Trigonal LiGaSbH from first principles

LiGaSbH was modelled from NaGaSbH (P3m1; itself a constructed crystal) by replacing Na by Li.

How was it computed?
VASP relaxed the cell in r2SCAN, with PBE PAW potentials (H, Li_sv, Ga_d, Sb), a 520 eV cutoff, Gaussian smearing of 0.02 eV. That geometry also served for the hybrid HSE06 (VASP). A copy was also relaxed with PBEsol (Quantum ESPRESSO).

Computing times, on virtual CPUs of a shared Intel Xeon server
Method | k-points | One run
r2SCAN (VASP) | 8×8×6 | not given
PBEsol (Quantum ESPRESSO) | 8×8×6 | 1.9 min on 1 CPU
r2SCAN+D3(BJ) (GPAW) | 8×8×6 | not given
TASK (VASP) | 8×8×6 | not given
DD-RSH-CAM (VASP) | 5×5×3 | not given
HSE06 (VASP) | 5×5×3 | not given
RPA@r2SCAN (VASP) | n/a | not given
One run is the wall time to compute the 4-atom cell from scratch, at fixed geometry with those k-points, plus any analysis of its bands, orbitals and charges, which differs between methods. One run of DD-RSH-CAM (VASP) leaves out the run for its permittivity. The RPA's time for a cell covers about twenty starts of its program, on the primitive cell and several k-meshes, which count as one run.

A machine-learned potential finds that this structure, once disturbed, distorts and gains at least 32 meV per atom. Spin-orbit coupling is left out of the properties listed below, though the crystal holds Sb.

Where are the atoms?
data_LiGaSbH
_symmetry_space_group_name_H-M 'P3m1'
_symmetry_Int_Tables_number 156
_cell_length_a 4.179
_cell_length_b 4.179
_cell_length_c 5.192
_cell_angle_alpha 90
_cell_angle_beta 90
_cell_angle_gamma 120
loop_
_atom_site_label
_atom_site_fract_x
_atom_site_fract_y
_atom_site_fract_z
H1 0.3333 0.6667 0.0961
Li1 0 0 0.9922
Ga1 0.3333 0.6667 0.4083
Sb1 0.6667 0.3333 0.6092

What is known of its stability?
At 0 K, PBEsol finds it unstable, with imaginary vibration at the zone centre (down to 99i cm⁻¹). The RPA's numerical error is about 5 meV per atom in a crystal with a clear gap and 15 in one without, or at times three times that, so it doesn't resolve smaller differences. In RPA@r2SCAN (VASP), at the r2SCAN geometry, this crystal's formation energy from the elements is −0.218 eV/atom.

What does the calculation predict?
Property | r2SCAN | HSE06 | PBEsol
Band gap (eV) | 1.06 | 1.25 | 0.61
Formation energy (eV/atom) | −0.237 | n/a | −0.178
Volume per atom (Å³) | 19.63 | n/a | 18.62
Harmonic-mean electron mass (m_e) | 0.268 | n/a | 0.245

In r2SCAN the gap is indirect; the valence edge is mainly Sb p and Ga p. Local-orbital vdW-DF2 in the program SIESTA disagrees on the volume per atom, giving 22.51 Å³. TASK in the program VASP disagrees on the band gap, giving 1.67 eV.